Relaxed surfaces of Ba3In2O6 (I4/mmm)

Miller indices refer to the conventional cell with roughly a = 4.2 Å, c = 21.8 Å. A slab's termination, or an adsorbate's site, needn't be the most stable one. Unless it was free, the lattice is the bulk crystal's, which may come from another functional.

A (001) slab (3 Ba, 2 In and 6 O atoms), relaxed in RPBE:
11
Lattice="4.2945 0 0 0 4.2945 0 0 0 24.5833" pbc="T T F"
O 0 0 7.914
Ba 2.147 2.147 8.273
In 0 0 10
O 2.147 0 10.435
O 0 2.147 10.435
Ba 2.147 2.147 12.292
O 2.147 0 14.148
O 0 2.147 14.148
In 0 0 14.583
Ba 2.147 2.147 16.31
O 0 0 16.669

A (001) slab with CO added as an adsorbate (6 Ba, 1 C, 4 In and 13 O atoms), relaxed in RPBE with the first 12 atoms held:
24
Lattice="4.2945 4.2945 0 -4.2945 4.2945 0 0 0 24.5833" pbc="T T F"
O 0 0 6.664
O 0 4.294 6.664
Ba -2.147 2.147 7.023
Ba 2.147 2.147 7.023
In 0 0 8.75
In 0 4.294 8.75
O 0 2.147 9.185
O -2.147 4.294 9.185
O 2.147 4.294 9.185
O 0 6.442 9.185
Ba -2.147 2.147 11.042
Ba 2.147 2.147 11.042
O 2.148 4.284 12.778
O 0.002 2.149 12.903
O 0.002 6.445 12.906
O -2.151 4.306 13.011
In -0.003 0.003 13.327
In -0.007 4.299 13.328
Ba 2.124 2.315 15.048
Ba 2.128 6.279 15.113
O 0.354 4.29 15.392
O 3.965 4.301 15.406
C -3.377 3.498 17.857
O -3.96 4.091 18.641

A (001) slab with CO added as an adsorbate (6 Ba, 1 C, 4 In and 13 O atoms), relaxed in RPBE with the first 12 atoms held:
24
Lattice="4.2945 4.2945 0 -4.2945 4.2945 0 0 0 24.5833" pbc="T T F"
O 0 0 6.664
O 0 4.294 6.664
Ba -2.147 2.147 7.023
Ba 2.147 2.147 7.023
In 0 0 8.75
In 0 4.294 8.75
O 0 2.147 9.185
O -2.147 4.294 9.185
O 2.147 4.294 9.185
O 0 6.442 9.185
Ba -2.147 2.147 11.042
Ba 2.147 2.147 11.042
O 2.141 4.294 12.82
O -0.013 6.449 12.84
O -0.006 2.141 12.97
O -2.134 4.311 12.963
In -4.272 4.282 13.327
In 0.021 4.281 13.328
Ba -1.951 6.445 15.05
Ba 2.184 6.247 15.118
O 3.968 4.225 15.395
O 0.084 4.587 15.411
C -0.844 3.44 17.863
O -0.294 4.06 18.65

A (001) slab with CO added as an adsorbate (6 Ba, 1 C, 4 In and 13 O atoms), relaxed in RPBE with the first 12 atoms held:
24
Lattice="4.2945 4.2945 0 -4.2945 4.2945 0 0 0 24.5833" pbc="T T F"
O 0 0 6.664
O 0 4.294 6.664
Ba -2.147 2.147 7.023
Ba 2.147 2.147 7.023
In 0 0 8.75
In 0 4.294 8.75
O 0 2.147 9.185
O -2.147 4.294 9.185
O 2.147 4.294 9.185
O 0 6.442 9.185
Ba -2.147 2.147 11.042
Ba 2.147 2.147 11.042
O 2.207 4.347 12.717
O -0.072 6.422 12.706
O 0.179 2.108 13.084
O -2.129 4.162 13.221
In 0.002 8.53 13.22
In 0.112 4.289 13.372
Ba -1.988 6.236 15.164
O 3.874 4.046 15.426
O 0.185 4.73 15.393
Ba 2.183 6.366 15.46
C 0.097 0.442 16.534
O -3.14 4.246 17.005

A (001) slab (6 Ba, 4 In and 12 O atoms), relaxed in RPBE with the first 12 atoms held:
22
Lattice="4.2945 4.2945 0 -4.2945 4.2945 0 0 0 24.5833" pbc="T T F"
O 0 0 6.664
O 0 4.294 6.664
Ba -2.147 2.147 7.023
Ba 2.147 2.147 7.023
In 0 0 8.75
In 0 4.294 8.75
O 0 2.147 9.185
O -2.147 4.294 9.185
O 2.147 4.294 9.185
O 0 6.442 9.185
Ba -2.147 2.147 11.042
Ba 2.147 2.147 11.042
O 2.152 4.292 12.786
O -0.003 2.149 12.906
O 0.008 6.443 12.907
O -2.143 4.303 13.002
In -4.283 4.296 13.331
In -0.002 4.296 13.33
Ba 2.153 2.325 15.072
Ba 2.153 6.265 15.073
O 0.354 4.295 15.399
O 3.96 4.297 15.4
